Relaxed structures from a DFT study of Mo on Al's site in Al7BN8 (Cm)

They can include metastable forms and reference structures, such as a clean host or a free molecule. Learned potentials proposed many of the starting structures, and made any amorphous part.

A periodic cell (Al41B6MoN48, charge +3), relaxed in r2SCAN:
96
Lattice="9.7657 0 0.0055 4.8829 -9.1373 0.0027 -0.0177 0 -10.5579" pbc="T T T"
Al 5.119 -0.008 -10.551
Al 9.866 -6.059 -10.519
N 12.93 -6.097 -10.544
N 8.02 -3.037 -10.542
Al 9.898 -3.046 -10.531
N 3.167 0.001 -10.54
N 7.95 -6.038 -10.415
N 5.549 -7.623 -9.625
Mo 7.473 -7.575 -9.594
N 10.408 -7.591 -9.641
Al 12.296 -7.586 -9.645
Al 2.519 -4.604 -9.636
N 10.407 -4.57 -9.608
N 5.507 -4.538 -9.638
Al 7.37 -4.426 -9.551
N 5.474 -1.55 -9.625
Al 7.366 -1.551 -9.64
Al 2.473 -1.545 -9.614
N 10.375 -1.482 -9.623
N 8.059 -7.454 -7.896
Al 4.949 -4.579 -7.854
Al 9.794 -1.575 -7.855
Al 4.954 -7.629 -7.778
Al 9.981 -7.574 -7.845
N 12.827 -7.522 -7.805
N 3.051 -4.718 -7.794
Al 9.848 -4.543 -7.838
N 7.927 -4.354 -7.757
N 7.899 -1.643 -7.801
Al 4.955 -1.513 -7.839
N 3.002 -1.423 -7.749
N 10.408 -9.124 -6.998
N 5.558 -6.098 -6.999
N 10.626 -6.059 -6.998
B 12.237 -6.058 -6.965
Al 7.38 -5.95 -6.956
Al 2.49 -3.12 -6.951
N 5.694 -3.043 -7.015
B 7.336 -3.018 -6.983
N 10.426 -3.045 -6.973
N 0.837 -0.07 -6.984
Al 7.374 -0.015 -6.977
B 2.315 -0.406 -6.787
N 12.744 -6.101 -5.396
N 7.857 -3.03 -5.395
N 2.95 -0.085 -5.421
Al 4.869 -6.095 -5.278
N 8.017 -6.1 -5.267
Al 9.896 -6.094 -5.254
Al 5.001 -3.052 -5.26
Al 9.753 -3.052 -5.26
Al 4.876 -0.024 -5.285
N 7.994 -0.011 -5.253
N 3.126 -3.073 -5.238
Al 0.082 -0.031 -5.222
Al 7.348 -7.616 -4.459
N 10.346 -7.652 -4.367
Al 12.233 -7.656 -4.379
N 5.484 -7.608 -4.379
Al 2.479 -4.558 -4.36
N 5.493 -4.601 -4.372
Al 7.366 -4.582 -4.418
N 5.478 -1.507 -4.358
Al 7.357 -1.496 -4.359
N 10.365 -4.554 -4.347
Al 2.477 -1.622 -4.318
N 10.372 -1.562 -4.331
Al 4.917 -7.654 -2.615
Al 9.838 -7.596 -2.593
N 7.884 -7.462 -2.579
N 7.889 -4.746 -2.561
Al 9.839 -4.592 -2.58
Al 4.925 -4.528 -2.613
Al 4.958 -1.54 -2.584
Al 9.823 -1.527 -2.566
N 12.784 -7.752 -2.53
N 3.024 -4.445 -2.514
N 3.038 -1.651 -2.496
N 7.911 -1.405 -2.515
B 7.224 -6.094 -2.167
N 10.582 -9.134 -1.755
N 5.729 -6.099 -1.814
Al 2.483 -0.002 -1.762
B 7.338 -0.007 -1.754
N 5.541 -9.13 -1.71
N 10.414 -6.097 -1.7
Al 12.266 -6.101 -1.709
B 2.445 -3.061 -1.711
N 5.537 -3.054 -1.716
Al 7.369 -3.059 -1.703
N 10.579 -3.055 -1.727
N 2.989 -3.043 -0.111
N 7.864 -0.001 -0.12
Al 5.042 -6.031 -0.038
Al 4.885 -3.04 -0.004
Al 9.742 -0.043 -0.019

A periodic cell (Al41B6MoN48, charge +1, atomic moments summing to 1.8 μB), relaxed in r2SCAN:
96
Lattice="9.7657 0 0.0055 4.8829 -9.1373 0.0027 -0.0177 0 -10.5579" pbc="T T T"
Al 4.994 -6.079 -10.552
N 12.879 -6.105 -10.528
N 8.019 -3.029 -10.539
Al 9.89 -3.042 -10.538
N 5.481 -7.634 -9.637
Mo 7.537 -7.648 -9.629
N 10.273 -7.592 -9.631
Al 12.22 -7.58 -9.636
Al 2.491 -4.609 -9.64
N 10.376 -4.586 -9.628
N 5.481 -4.547 -9.634
Al 7.352 -4.482 -9.634
Al 2.469 -1.558 -9.632
N 5.5 -1.563 -9.63
Al 7.38 -1.557 -9.632
N 10.367 -1.491 -9.63
Al 4.944 -4.581 -7.853
Al 9.837 -4.553 -7.85
Al 4.954 -1.52 -7.853
Al 4.942 -7.61 -7.837
Al 9.878 -7.626 -7.798
N 12.785 -7.499 -7.804
N 3.032 -4.703 -7.798
N 7.918 -4.45 -7.802
N 7.919 -1.658 -7.794
Al 9.831 -1.537 -7.845
N 3.032 -1.398 -7.798
N 7.949 -7.75 -7.655
N 5.535 -6.094 -6.992
N 10.589 -6.082 -7.004
B 12.219 -6.082 -6.984
Al 2.497 -3.057 -6.98
N 5.704 -3.051 -7.016
B 7.332 -3.044 -6.991
N 10.424 -3.045 -6.989
N 0.822 -0.005 -7.007
N 5.549 -0.017 -6.984
Al 7.388 -0.015 -6.974
Al 7.367 -6.054 -6.932
B 2.439 -0.036 -6.942
N 12.743 -6.097 -5.399
N 7.86 -3.047 -5.404
N 2.977 -0.02 -5.38
Al 4.874 -6.095 -5.272
N 3.137 -3.052 -5.261
Al 5.011 -3.052 -5.259
Al 9.759 -3.047 -5.275
Al 4.881 -0.012 -5.268
N 8.02 -0.003 -5.252
N 8.022 -6.087 -5.23
Al 9.897 -6.088 -5.244
Al 0.126 -0.003 -5.249
Al 12.257 -7.652 -4.369
N 5.498 -7.591 -4.356
Al 7.375 -7.587 -4.365
N 10.375 -7.643 -4.358
N 5.493 -4.597 -4.359
Al 7.371 -4.59 -4.367
Al 2.497 -4.54 -4.373
N 10.384 -4.54 -4.357
Al 2.49 -1.575 -4.367
N 10.377 -1.553 -4.352
N 5.501 -1.508 -4.359
Al 7.379 -1.494 -4.368
Al 4.953 -7.624 -2.583
Al 9.84 -7.603 -2.584
Al 4.953 -4.552 -2.585
Al 9.844 -4.576 -2.586
Al 4.959 -1.544 -2.59
Al 9.837 -1.517 -2.578
N 12.805 -7.748 -2.523
N 7.919 -7.488 -2.514
N 7.922 -4.684 -2.535
N 3.04 -4.449 -2.525
N 3.041 -1.669 -2.531
N 7.926 -1.393 -2.52
B 7.328 -6.057 -1.77
Al 2.487 -0.025 -1.766
N 5.718 -0.002 -1.759
N 5.707 -6.085 -1.748
N 10.438 -6.092 -1.728
Al 12.278 -6.097 -1.708
B 2.456 -3.064 -1.73
N 5.546 -3.046 -1.714
Al 7.385 -3.039 -1.704
N 10.593 -3.047 -1.734
N 0.657 -0.001 -1.715
B 7.345 -0.001 -1.748
N 7.889 -5.983 -0.192
N 12.726 -9.129 -0.106
N 2.988 -3.067 -0.124
Al 9.799 -6.047 -0.023
Al 4.886 -3.052 -0.001
N 3.192 -0.115 -0.043
Al 5.095 -0.043 -0.008
Al 9.75 -0.009 -0.002

A periodic cell (Al41B6MoN48, charge -1, atomic moments summing to 1.6 μB), relaxed in r2SCAN:
96
Lattice="9.7657 0 0.0055 4.8829 -9.1373 0.0027 -0.0177 0 -10.5579" pbc="T T T"
Al 4.879 -9.134 -10.552
Al 5.015 -6.097 -10.537
Al 9.724 -6.061 -10.546
N 12.881 -6.106 -10.53
Al 4.879 -3.06 -10.549
N 8.005 -3.067 -10.513
Al 9.874 -3.053 -10.528
Al 2.485 -1.518 -9.658
N 5.462 -7.637 -9.633
N 10.304 -7.616 -9.632
Al 12.232 -7.591 -9.634
Al 2.492 -4.613 -9.641
N 5.489 -4.551 -9.634
Al 7.394 -4.624 -9.595
N 10.382 -4.585 -9.626
N 5.506 -1.566 -9.63
Al 7.383 -1.573 -9.63
N 10.373 -1.502 -9.636
Mo 7.605 -7.544 -9.521
Al 4.961 -7.597 -7.856
Al 4.962 -4.577 -7.857
Al 9.799 -4.564 -7.859
Al 4.947 -1.51 -7.857
Al 9.838 -1.534 -7.851
Al 9.832 -7.602 -7.805
N 12.789 -7.486 -7.79
N 3.039 -4.708 -7.797
N 7.926 -1.613 -7.794
N 3.035 -1.436 -7.809
N 7.903 -4.317 -7.734
N 7.953 -7.848 -7.526
Al 7.403 -6.063 -7.067
Al 12.266 -9.131 -6.971
N 5.543 -6.086 -6.992
N 10.598 -6.076 -6.999
B 12.221 -6.085 -6.993
Al 2.494 -3.066 -6.99
N 10.421 -3.051 -6.99
N 5.693 -3.028 -7.008
B 7.343 -3.016 -6.989
N 0.812 -0.012 -6.997
N 5.549 -0.005 -6.984
B 2.442 -0.025 -6.928
N 12.753 -6.096 -5.391
N 7.858 -3.014 -5.384
N 2.968 -0.055 -5.35
Al 4.888 -6.091 -5.283
N 8.009 -6.07 -5.284
Al 9.878 -6.086 -5.255
N 3.127 -3.06 -5.26
Al 5.003 -3.04 -5.262
Al 9.754 -3.049 -5.276
Al 0.119 -0.007 -5.25
Al 4.869 -0.007 -5.273
N 12.895 -9.134 -5.239
N 5.497 -7.592 -4.367
Al 7.382 -7.582 -4.404
N 10.375 -7.637 -4.362
Al 12.254 -7.643 -4.364
N 5.488 -4.587 -4.367
Al 7.369 -4.582 -4.404
Al 2.495 -4.548 -4.37
N 10.384 -4.545 -4.355
Al 2.48 -1.587 -4.353
Al 7.374 -1.487 -4.35
N 10.367 -1.557 -4.346
N 5.494 -1.499 -4.35
Al 4.961 -7.626 -2.589
Al 9.832 -7.603 -2.583
N 7.921 -7.507 -2.572
N 7.915 -4.668 -2.588
Al 4.952 -4.556 -2.588
Al 9.832 -4.587 -2.581
Al 4.951 -1.544 -2.577
Al 9.835 -1.521 -2.568
N 12.81 -7.747 -2.523
N 3.039 -4.454 -2.526
N 3.033 -1.684 -2.532
N 7.924 -1.401 -2.506
N 5.691 -6.087 -1.764
B 7.334 -6.053 -1.782
N 5.724 -0.003 -1.757
N 10.432 -6.098 -1.713
Al 12.269 -6.102 -1.7
B 2.458 -3.06 -1.721
N 5.545 -3.051 -1.713
Al 7.389 -3.064 -1.687
N 10.586 -3.054 -1.729
N 0.658 -0.002 -1.723
Al 2.498 -0.01 -1.744
B 7.347 -0.009 -1.733
N 7.887 -5.955 -0.341
N 2.993 -3.073 -0.126
N 3.203 -0.111 -0.072
N 7.863 -0.005 -0.113
Al 5.053 -0.044 -0.006

A periodic cell (Al41B6MoN48, charge -1, atomic moments summing to 3.1 μB), relaxed in r2SCAN:
96
Lattice="9.7657 0 0.0055 4.8829 -9.1373 0.0027 -0.0177 0 -10.5579" pbc="T T T"
Al 4.878 -9.123 -10.547
Al 5.005 -6.092 -10.544
N 12.868 -6.101 -10.534
Al 4.864 -3.044 -10.55
N 8.005 -3.04 -10.526
Al 9.876 -3.042 -10.527
N 5.448 -7.625 -9.632
N 10.259 -7.579 -9.623
Al 12.219 -7.58 -9.633
Al 2.488 -4.606 -9.644
Al 7.369 -4.578 -9.637
N 10.374 -4.588 -9.629
N 5.473 -4.541 -9.641
N 5.509 -1.555 -9.626
Al 7.382 -1.557 -9.635
Al 2.486 -1.491 -9.636
N 10.369 -1.494 -9.631
Mo 7.584 -7.476 -9.537
Al 4.96 -7.615 -7.855
Al 4.955 -4.593 -7.86
Al 9.818 -4.561 -7.855
Al 4.952 -1.53 -7.854
Al 9.843 -7.656 -7.776
N 12.78 -7.5 -7.791
N 3.031 -4.719 -7.796
N 7.914 -4.375 -7.765
N 7.932 -1.636 -7.799
Al 9.845 -1.536 -7.848
N 3.045 -1.448 -7.788
N 7.975 -7.882 -7.502
N 5.531 -6.101 -6.989
Al 7.382 -6.11 -7.038
N 10.584 -6.092 -7.006
B 12.215 -6.097 -6.994
Al 2.499 -3.071 -6.983
N 5.7 -3.053 -7.013
N 10.426 -3.055 -6.99
B 7.347 -3.043 -7.001
N 0.82 -0.018 -6.989
N 5.564 -0.041 -6.967
Al 7.395 -0.016 -6.97
B 2.472 -0.029 -6.907
N 12.747 -6.105 -5.393
N 7.861 -3.026 -5.406
Al 4.881 -6.099 -5.279
N 8.004 -6.079 -5.272
Al 9.874 -6.094 -5.256
N 3.129 -3.066 -5.255
Al 9.755 -3.054 -5.279
Al 5.004 -3.048 -5.263
N 2.971 -0.071 -5.314
Al 4.868 -0.024 -5.261
Al 0.128 -0.013 -5.245
N 8.02 -0.005 -5.241
Al 12.257 -7.652 -4.364
N 5.499 -7.595 -4.363
Al 7.383 -7.59 -4.389
N 10.378 -7.647 -4.368
Al 2.499 -4.554 -4.37
N 5.486 -4.593 -4.37
Al 7.365 -4.582 -4.415
N 10.389 -4.549 -4.368
Al 7.379 -1.496 -4.353
Al 2.479 -1.599 -4.334
N 10.364 -1.567 -4.341
N 5.501 -1.513 -4.344
Al 4.967 -7.619 -2.585
Al 9.833 -7.603 -2.591
N 7.926 -7.487 -2.565
N 7.919 -4.636 -2.615
Al 9.832 -4.571 -2.6
Al 4.955 -4.547 -2.59
Al 4.946 -1.538 -2.572
Al 9.836 -1.512 -2.563
N 12.814 -7.743 -2.524
N 3.044 -4.448 -2.527
N 3.03 -1.68 -2.521
N 7.923 -1.389 -2.507
N 5.697 -6.073 -1.764
N 10.448 -6.088 -1.753
B 7.354 -6.022 -1.792
N 5.541 -9.132 -1.716
Al 7.384 -9.129 -1.719
N 10.601 -9.132 -1.746
Al 12.281 -6.094 -1.713
N 10.584 -3.05 -1.728
B 2.457 -3.047 -1.712
N 5.544 -3.043 -1.709
Al 7.387 -3.047 -1.699
B 7.344 0 -1.729
N 7.918 -5.904 -0.373
N 12.738 -9.127 -0.109
Al 9.771 -6.037 -0.052
N 2.982 -3.07 -0.117
N 3.192 -0.13 -0.062
Al 5.025 -0.036 0.003

A periodic cell (Al41B6MoN48, charge -3, atomic moments summing to 1.8 μB), relaxed in r2SCAN:
96
Lattice="9.7657 0 0.0055 4.8829 -9.1373 0.0027 -0.0177 0 -10.5579" pbc="T T T"
Al 9.724 -6.033 -10.55
Al 4.905 -9.12 -10.54
Al 5.05 -6.104 -10.522
N 12.892 -6.11 -10.531
N 7.997 -3.082 -10.499
Al 9.864 -3.055 -10.518
Al 4.874 -3.047 -10.544
Al 4.987 -0.037 -10.55
N 5.464 -7.637 -9.633
N 10.318 -7.614 -9.64
Al 12.238 -7.591 -9.629
Al 2.513 -4.612 -9.64
N 10.417 -4.568 -9.633
N 5.458 -4.532 -9.636
N 5.51 -1.555 -9.624
Al 7.384 -1.579 -9.627
Al 2.482 -1.495 -9.647
N 10.365 -1.505 -9.631
Mo 7.751 -7.393 -9.491
Al 7.385 -4.718 -9.547
Al 5.009 -7.601 -7.867
Al 4.977 -4.576 -7.85
Al 9.732 -4.621 -7.89
Al 4.934 -1.5 -7.854
Al 9.782 -7.588 -7.801
N 12.807 -7.482 -7.783
N 3.049 -4.723 -7.788
N 7.923 -1.575 -7.791
Al 9.832 -1.55 -7.847
N 3.032 -1.49 -7.8
N 7.868 -4.221 -7.696
N 7.953 -7.961 -7.456
Al 7.407 -6.089 -7.211
Al 12.266 -9.109 -6.968
N 5.533 -6.084 -6.977
N 10.623 -6.086 -6.99
B 12.228 -6.094 -7
Al 2.478 -3.097 -6.992
N 10.404 -3.086 -7
N 5.673 -3.005 -6.994
B 7.338 -2.978 -6.982
N 0.802 -0.042 -6.981
N 5.553 -0.001 -6.979
B 2.453 -0.055 -6.901
N 12.76 -6.102 -5.37
N 7.852 -2.984 -5.373
Al 4.891 -6.094 -5.284
N 8.004 -6.07 -5.335
Al 9.867 -6.089 -5.271
N 3.11 -3.073 -5.253
Al 9.744 -3.059 -5.287
Al 4.985 -3.033 -5.26
N 2.964 -0.096 -5.3
Al 4.858 -0.008 -5.275
N 12.888 -9.131 -5.226
Al 0.114 -0.015 -5.247
Al 7.364 -4.578 -4.46
N 5.5 -7.597 -4.371
Al 7.388 -7.584 -4.44
N 10.375 -7.638 -4.362
Al 12.252 -7.639 -4.354
Al 2.492 -4.562 -4.364
N 5.482 -4.58 -4.373
N 10.384 -4.551 -4.36
Al 2.466 -1.608 -4.33
N 10.352 -1.571 -4.339
N 5.488 -1.498 -4.338
Al 7.367 -1.482 -4.333
N 7.912 -4.631 -2.659
Al 4.969 -7.621 -2.589
Al 9.827 -7.6 -2.58
N 7.925 -7.509 -2.611
Al 4.955 -4.553 -2.59
Al 9.822 -4.586 -2.587
Al 4.94 -1.537 -2.564
Al 9.829 -1.521 -2.558
N 12.817 -7.745 -2.52
N 3.044 -4.457 -2.527
N 3.025 -1.696 -2.527
N 7.918 -1.399 -2.492
N 5.69 -6.078 -1.779
B 7.356 -6.02 -1.822
Al 7.384 -9.129 -1.724
N 10.45 -6.093 -1.73
Al 12.282 -6.101 -1.694
B 2.461 -3.052 -1.702
Al 7.391 -3.079 -1.675
N 10.579 -3.055 -1.725
N 5.544 -3.047 -1.712
N 0.657 0 -1.73
N 5.72 0 -1.745
B 7.348 -0.013 -1.706
N 7.93 -5.89 -0.463
N 2.993 -3.077 -0.13
N 3.188 -0.165 -0.089
N 7.875 -0.007 -0.116

A periodic cell (Al41B6MoN48, charge -3, atomic moments summing to 3.2 μB), relaxed in r2SCAN:
96
Lattice="9.7657 0 0.0055 4.8829 -9.1373 0.0027 -0.0177 0 -10.5579" pbc="T T T"
Al 5.026 -6.093 -10.544
Al 9.704 -6.132 -10.474
N 8.012 -3.061 -10.516
Al 9.882 -3.066 -10.522
Al 4.874 -3.049 -10.546
Al 5.048 -0.005 -10.534
N 5.238 -7.669 -9.638
N 10.532 -7.646 -9.65
Al 12.392 -7.6 -9.64
Al 2.49 -4.608 -9.643
Al 7.414 -4.639 -9.59
N 10.396 -4.587 -9.633
N 5.487 -4.537 -9.637
N 5.51 -1.566 -9.627
Al 7.379 -1.572 -9.638
Al 2.506 -1.464 -9.642
N 10.386 -1.513 -9.634
Mo 7.498 -7.358 -9.478
Al 9.764 -7.584 -7.912
Al 4.977 -4.578 -7.858
Al 9.755 -4.616 -7.884
Al 4.94 -1.499 -7.857
Al 9.835 -1.549 -7.853
Al 4.975 -7.613 -7.836
N 3.049 -4.718 -7.794
N 7.923 -1.58 -7.8
N 3.035 -1.476 -7.791
N 12.817 -7.47 -7.741
N 7.875 -4.252 -7.711
N 7.93 -7.94 -7.465
Al 7.432 -6.091 -7.125
N 10.418 -9.125 -6.996
Al 12.248 -9.103 -6.974
N 5.551 -6.084 -6.984
N 10.608 -6.093 -7.001
B 12.221 -6.106 -7.001
Al 2.482 -3.091 -6.992
N 10.406 -3.082 -6.999
N 5.677 -3.012 -7
B 7.337 -2.99 -6.99
N 0.799 -0.044 -6.977
B 2.451 -0.048 -6.902
N 12.758 -6.097 -5.365
N 7.855 -2.994 -5.385
Al 4.89 -6.093 -5.286
N 8.01 -6.071 -5.301
Al 9.878 -6.099 -5.275
N 3.111 -3.069 -5.25
Al 9.749 -3.063 -5.283
Al 4.985 -3.034 -5.263
N 2.965 -0.087 -5.298
Al 4.858 0.001 -5.29
N 12.883 -9.135 -5.232
Al 0.109 -0.019 -5.246
N 5.498 -7.599 -4.372
Al 7.387 -7.589 -4.419
N 10.377 -7.641 -4.36
Al 12.254 -7.641 -4.353
Al 2.488 -4.558 -4.361
N 5.484 -4.581 -4.374
Al 7.367 -4.574 -4.442
N 10.38 -4.557 -4.354
Al 2.474 -1.6 -4.323
N 10.359 -1.573 -4.341
N 5.484 -1.497 -4.348
Al 7.363 -1.486 -4.346
Al 4.967 -7.625 -2.588
Al 9.833 -7.603 -2.576
N 7.926 -7.5 -2.597
Al 4.948 -4.554 -2.593
N 7.913 -4.633 -2.645
Al 9.822 -4.6 -2.571
Al 4.945 -1.536 -2.567
Al 9.838 -1.526 -2.564
N 12.817 -7.744 -2.521
N 3.037 -4.452 -2.527
N 3.03 -1.683 -2.511
N 7.925 -1.409 -2.515
N 5.689 -6.08 -1.786
B 7.35 -6.021 -1.813
N 5.725 -0.009 -1.757
Al 7.406 -9.112 -1.695
N 10.427 -6.105 -1.7
Al 12.26 -6.1 -1.691
N 5.546 -3.05 -1.715
Al 7.393 -3.072 -1.689
N 10.584 -3.058 -1.728
B 2.462 -3.045 -1.7
N 0.676 -0.006 -1.733
B 7.349 -0.028 -1.716
N 7.898 -5.891 -0.437
N 7.885 -0.052 -0.162
N 2.993 -3.059 -0.123
N 12.921 -6.065 0.005
N 3.233 -0.089 -0.043
Al 9.774 -0.03 -0.007

A periodic cell (Al41B6MoN48, atomic moments summing to 1 μB), relaxed in r2SCAN:
96
Lattice="9.7657 0 0.0055 4.8829 -9.1373 0.0027 -0.0177 0 -10.5579" pbc="T T T"
Al 4.872 -9.13 -10.55
Al 5 -6.088 -10.544
N 12.879 -6.104 -10.534
N 8.016 -3.033 -10.539
Al 9.887 -3.045 -10.537
N 5.475 -7.622 -9.629
Mo 7.574 -7.614 -9.598
N 10.304 -7.613 -9.64
Al 12.231 -7.586 -9.638
Al 2.485 -4.614 -9.645
N 10.373 -4.588 -9.631
N 5.492 -4.547 -9.639
Al 7.377 -4.522 -9.644
N 5.512 -1.571 -9.629
Al 7.386 -1.557 -9.636
Al 2.48 -1.529 -9.649
N 10.373 -1.494 -9.634
Al 4.949 -7.609 -7.851
Al 4.953 -4.588 -7.861
Al 9.819 -4.569 -7.86
Al 4.951 -1.517 -7.858
Al 9.834 -1.541 -7.85
Al 9.831 -7.616 -7.82
N 12.788 -7.497 -7.798
N 3.035 -4.709 -7.802
N 7.905 -4.42 -7.787
N 7.921 -1.649 -7.797
N 3.031 -1.419 -7.804
N 7.929 -7.81 -7.599
N 5.545 -6.096 -6.994
Al 7.388 -6.078 -6.966
N 10.586 -6.087 -7.006
B 12.216 -6.091 -6.992
Al 2.491 -3.064 -6.988
N 10.417 -3.058 -6.994
N 5.695 -3.048 -7.016
B 7.328 -3.042 -6.997
N 0.809 -0.015 -7.001
N 5.541 -0.009 -6.991
Al 7.378 -0.008 -6.98
B 2.434 -0.027 -6.942
N 12.744 -6.1 -5.398
N 7.856 -3.042 -5.406
N 2.967 -0.04 -5.363
Al 4.877 -6.098 -5.279
N 3.128 -3.06 -5.263
Al 9.755 -3.055 -5.278
Al 5.003 -3.049 -5.263
Al 0.118 -0.011 -5.251
Al 4.869 -0.011 -5.276
N 8.011 -0.004 -5.253
N 8.014 -6.084 -5.241
Al 9.888 -6.094 -5.25
Al 12.254 -7.652 -4.367
N 5.495 -7.596 -4.364
Al 7.377 -7.592 -4.373
N 10.374 -7.645 -4.36
N 5.486 -4.595 -4.366
Al 7.366 -4.588 -4.38
Al 2.492 -4.548 -4.371
N 10.381 -4.548 -4.356
Al 2.483 -1.584 -4.361
N 10.369 -1.561 -4.351
N 5.496 -1.506 -4.36
Al 7.375 -1.496 -4.368
Al 4.957 -7.628 -2.587
Al 9.835 -7.605 -2.581
N 7.913 -4.674 -2.56
Al 4.948 -4.553 -2.59
Al 9.833 -4.585 -2.581
Al 4.955 -1.544 -2.587
Al 9.838 -1.518 -2.573
N 12.808 -7.746 -2.525
N 7.917 -7.498 -2.535
N 3.035 -4.451 -2.525
N 3.037 -1.675 -2.532
N 7.926 -1.396 -2.523
N 5.689 -6.085 -1.758
B 7.319 -6.052 -1.768
N 5.728 -0.006 -1.767
N 10.425 -6.097 -1.712
Al 12.264 -6.1 -1.704
B 2.455 -3.063 -1.727
N 10.59 -3.051 -1.734
N 5.544 -3.049 -1.715
Al 7.386 -3.044 -1.706
N 0.661 -0.001 -1.715
Al 2.497 -0.021 -1.744
B 7.348 -0.003 -1.748
N 7.866 -5.969 -0.268
N 12.744 -9.134 -0.113
N 2.987 -3.071 -0.123
N 3.23 -0.114 -0.054
Al 9.748 -6.064 0.006
Al 4.888 -3.054 0.002
Al 5.093 -0.049 -0.012

A periodic cell (Al41B6MoN48, atomic moments summing to 2.4 μB), relaxed in r2SCAN:
96
Lattice="9.7657 0 0.0055 4.8829 -9.1373 0.0027 -0.0177 0 -10.5579" pbc="T T T"
Al 5.001 -6.102 -10.539
N 12.871 -6.112 -10.534
N 8 -3.057 -10.523
Al 9.871 -3.053 -10.534
Al 2.474 -1.534 -9.659
N 5.472 -7.652 -9.637
Mo 7.572 -7.585 -9.552
N 10.259 -7.596 -9.626
Al 12.22 -7.592 -9.637
Al 2.49 -4.615 -9.645
N 5.476 -4.555 -9.638
Al 7.363 -4.573 -9.62
N 10.375 -4.594 -9.629
N 5.496 -1.564 -9.634
Al 7.375 -1.569 -9.634
N 10.366 -1.504 -9.639
Al 4.946 -7.602 -7.856
Al 4.948 -4.584 -7.859
Al 9.827 -4.55 -7.853
Al 4.95 -1.522 -7.859
Al 9.84 -1.532 -7.854
Al 9.876 -7.63 -7.782
N 12.777 -7.497 -7.798
N 3.031 -4.705 -7.801
N 7.92 -4.391 -7.771
N 7.926 -1.641 -7.797
N 3.035 -1.411 -7.81
N 7.974 -7.787 -7.567
N 5.528 -6.093 -6.991
Al 7.371 -6.063 -7.002
N 10.589 -6.078 -7.003
B 12.217 -6.083 -6.989
Al 2.497 -3.055 -6.99
N 5.701 -3.047 -7.017
B 7.341 -3.035 -6.995
N 10.425 -3.043 -6.992
N 0.822 -0.001 -7.007
N 5.554 -0.027 -6.978
Al 7.389 -0.014 -6.973
B 2.451 -0.014 -6.935
N 12.745 -6.099 -5.397
N 7.858 -3.033 -5.398
N 2.971 -0.04 -5.366
Al 4.878 -6.095 -5.276
N 8.007 -6.074 -5.258
Al 9.878 -6.087 -5.251
N 3.134 -3.059 -5.267
Al 5.009 -3.049 -5.263
Al 9.755 -3.048 -5.279
Al 0.125 -0.005 -5.253
Al 4.872 -0.017 -5.268
N 8.018 -0.003 -5.248
N 5.497 -7.592 -4.364
Al 7.378 -7.582 -4.386
N 10.374 -7.643 -4.369
Al 12.254 -7.649 -4.369
N 5.489 -4.593 -4.362
Al 7.368 -4.586 -4.383
Al 2.496 -4.546 -4.375
N 10.384 -4.542 -4.363
Al 2.483 -1.586 -4.365
N 10.37 -1.557 -4.353
N 5.498 -1.507 -4.353
Al 7.376 -1.493 -4.359
Al 4.959 -7.629 -2.588
Al 9.834 -7.609 -2.593
N 7.919 -4.677 -2.561
Al 4.955 -4.559 -2.585
Al 9.837 -4.58 -2.593
Al 4.949 -1.549 -2.583
Al 9.833 -1.522 -2.577
N 12.808 -7.751 -2.526
N 7.921 -7.5 -2.549
N 3.041 -4.454 -2.529
N 3.032 -1.683 -2.542
N 7.92 -1.4 -2.513
B 7.343 -6.062 -1.768
Al 2.487 -0.021 -1.759
N 5.714 -0.004 -1.757
N 5.702 -6.092 -1.749
N 10.44 -6.098 -1.74
Al 12.276 -6.103 -1.714
B 2.454 -3.063 -1.73
N 5.543 -3.051 -1.713
Al 7.384 -3.055 -1.695
N 10.586 -3.055 -1.733
N 0.651 -0.007 -1.725
B 7.34 -0.007 -1.74
N 7.906 -5.975 -0.275
N 2.985 -3.076 -0.126
N 3.172 -0.115 -0.076
N 7.847 -0.002 -0.112
Al 9.787 -6.05 -0.035
Al 4.885 -3.059 0.002
Al 5.043 -0.046 -0.01
Al 9.763 -0.008 -0.001
